Relaxed structures: P63/mmc MgMoN2(0001) on Pnna BiNbO4(010)

4 cells of MgMoN2(0001) on 1 of BiNbO4(010), with [1-100] along [001]; the film is strained by −1.1% and −2.3% in the plane and +0.8% along its normal. The learned potential PET-MAD placed the film on the substrate, for up to three pairs of terminations. DFT then relaxed up to 6 Å on each side of the interface, with the rest of the substrate held and the rest of the film rigid, and the same atoms of each slab alone.

The interface (8 Bi, 20 Mg, 20 Mo, 40 N, 8 Nb and 32 O atoms), relaxed in r2SCAN+rVV10:
128
Lattice="4.9798 0 0 0 5.6805 0 0 0 64" pbc="T T F"
Bi 3.579 4.158 7.453
O 4.368 2.336 8.028
O 0.292 5.044 8.172
O 2.464 0.698 9.231
O 2.586 3.715 9.248
Nb 3.707 1.892 9.797
Nb 1.115 4.854 9.912
O 4.965 0.695 10.58
O 0.068 3.488 10.552
O 2.889 2.359 11.567
O 2.036 5.189 11.668
Bi 1.369 1.42 12.762
Bi 3.611 4.26 12.762
O 2.907 0.469 13.916
O 2.073 3.31 13.916
O 0.025 2.041 15.01
O 4.955 4.881 15.01
Nb 3.735 0.859 15.68
Nb 1.245 3.699 15.68
O 2.465 2.041 16.35
O 2.515 4.881 16.35
O 4.563 0.469 17.444
O 0.417 3.31 17.444
Bi 1.121 1.42 18.598
Bi 3.859 4.26 18.598
O 4.563 2.371 19.752
O 0.417 5.211 19.752
O 2.465 0.799 20.846
O 2.515 3.639 20.846
Nb 3.735 1.981 21.516
Nb 1.245 4.821 21.516
O 0.025 0.799 22.186
O 4.955 3.639 22.186
O 2.907 2.371 23.28
O 2.073 5.211 23.28
Bi 1.369 1.42 24.434
Bi 3.611 4.26 24.434
O 2.933 0.501 25.575
O 2.085 3.334 25.595
O 0.025 2.168 26.637
O 0.131 5.023 26.678
Nb 3.97 0.75 27.204
Nb 1.401 3.572 27.52
O 2.529 2.064 28.031
O 2.615 4.901 28.072
O 4.645 0.705 29.103
O 0.295 3.527 29.06
Bi 1.817 0.699 29.975
Mg 4.369 2.241 30.303
Mg 4.36 4.831 30.281
N 3.512 0.698 31.618
N 0.997 2.081 31.626
N 3.493 3.539 31.603
N 0.989 4.99 31.628
Mo 0.174 0.696 32.938
Mo 2.662 2.124 32.897
Mo 0.178 3.538 32.899
Mo 2.66 4.952 32.895
N 3.484 0.698 34.207
N 1.009 2.123 34.209
N 3.494 3.538 34.195
N 1.008 4.953 34.209
Mg 4.325 2.119 35.55
Mg 4.325 4.958 35.55
Mg 1.838 0.698 35.551
Mg 1.838 3.538 35.55
N 0.178 0.698 36.89
N 2.668 2.118 36.89
N 0.178 3.538 36.89
N 2.668 4.958 36.89
Mo 3.496 0.698 38.191
Mo 1.006 2.118 38.191
Mo 3.496 3.538 38.191
Mo 1.006 4.958 38.191
N 0.178 0.697 39.49
N 2.668 2.117 39.49
N 0.178 3.537 39.49
N 2.668 4.957 39.49
Mg 1.837 0.698 40.836
Mg 4.327 2.118 40.836
Mg 1.837 3.538 40.836
Mg 4.327 4.958 40.836
N 3.496 0.698 42.183
N 1.006 2.118 42.183
N 3.496 3.538 42.183
N 1.006 4.958 42.183
Mo 0.179 0.697 43.482
Mo 2.668 2.117 43.482
Mo 0.179 3.537 43.482
Mo 2.668 4.957 43.482
N 3.496 0.697 44.782
N 1.006 2.117 44.782
N 3.496 3.538 44.782
N 1.006 4.958 44.782
Mg 1.837 0.698 46.129
Mg 4.327 2.118 46.129
Mg 1.837 3.538 46.129
Mg 4.327 4.958 46.129
N 0.178 0.698 47.474
N 2.668 2.118 47.474
N 0.178 3.538 47.474
N 2.668 4.958 47.474
Mo 3.496 0.698 48.775
Mo 1.006 2.118 48.775
Mo 3.496 3.538 48.775
Mo 1.006 4.958 48.775
N 0.178 0.697 50.075
N 2.668 2.117 50.075
N 0.178 3.537 50.075
N 2.668 4.957 50.075
Mg 1.834 0.698 51.429
Mg 4.332 2.119 51.424
Mg 1.834 3.539 51.429
Mg 4.332 4.959 51.424
N 3.509 0.697 52.734
N 3.509 3.537 52.734
N 0.994 2.117 52.774
N 0.994 4.957 52.774
Mo 2.681 2.114 54.02
Mo 2.681 4.954 54.02
Mo 0.165 0.694 54.086
Mo 0.165 3.534 54.086
N 3.488 0.695 55.27
N 1.022 2.115 55.336
N 3.488 3.535 55.27
N 1.022 4.955 55.336
Mg 1.882 0.697 56.533
Mg 1.882 3.537 56.533

The strained slab of P63/mmc MgMoN2(0001) alone (20 Mg, 20 Mo and 40 N atoms), relaxed in r2SCAN+rVV10:
80
Lattice="4.9798 0 0 0 5.6805 0 0 0 40.32" pbc="T T F"
Mg 4.378 2.128 7.141
Mg 4.378 4.968 7.141
N 3.536 0.708 8.3
N 3.536 3.548 8.3
N 0.996 2.128 8.37
N 0.996 4.968 8.37
Mo 2.663 2.128 9.544
Mo 2.663 4.968 9.544
Mo 0.2 0.708 9.61
Mo 0.2 3.548 9.61
N 3.495 0.708 10.864
N 1.033 2.128 10.897
N 3.495 3.548 10.864
N 1.033 4.968 10.897
Mg 1.856 0.708 12.219
Mg 4.336 2.128 12.21
Mg 1.856 3.548 12.219
Mg 4.336 4.968 12.21
N 0.193 0.708 13.567
N 2.683 2.128 13.567
N 0.193 3.548 13.567
N 2.683 4.968 13.567
Mo 3.511 0.708 14.868
Mo 1.021 2.128 14.868
Mo 3.511 3.548 14.868
Mo 1.021 4.968 14.868
N 0.193 0.707 16.168
N 2.683 2.127 16.168
N 0.193 3.547 16.168
N 2.683 4.967 16.168
Mg 1.851 0.708 17.513
Mg 4.341 2.128 17.513
Mg 1.851 3.548 17.513
Mg 4.341 4.968 17.513
N 3.51 0.708 18.86
N 1.02 2.128 18.86
N 3.51 3.548 18.86
N 1.02 4.968 18.86
Mo 0.193 0.707 20.159
Mo 2.683 2.127 20.159
Mo 0.193 3.547 20.159
Mo 2.683 4.967 20.159
N 3.511 0.707 21.459
N 1.021 2.127 21.459
N 3.511 3.547 21.459
N 1.021 4.968 21.459
Mg 1.852 0.708 22.806
Mg 4.342 2.128 22.806
Mg 1.852 3.548 22.806
Mg 4.342 4.968 22.806
N 0.193 0.708 24.151
N 2.683 2.128 24.151
N 0.193 3.548 24.151
N 2.683 4.968 24.151
Mo 3.511 0.708 25.453
Mo 1.021 2.128 25.453
Mo 3.511 3.548 25.453
Mo 1.021 4.968 25.453
N 0.193 0.707 26.752
N 2.683 2.127 26.752
N 0.193 3.547 26.752
N 2.683 4.967 26.752
Mg 1.848 0.708 28.106
Mg 4.347 2.128 28.102
Mg 1.848 3.549 28.106
Mg 4.347 4.969 28.102
N 3.524 0.707 29.411
N 3.524 3.547 29.411
N 1.009 2.127 29.451
N 1.009 4.967 29.451
Mo 2.696 2.124 30.698
Mo 2.696 4.964 30.698
Mo 0.18 0.704 30.764
Mo 0.18 3.544 30.764
N 3.502 0.705 31.947
N 3.502 3.545 31.947
N 1.036 2.125 32.013
N 1.036 4.965 32.013
Mg 1.897 0.706 33.21
Mg 1.897 3.547 33.21
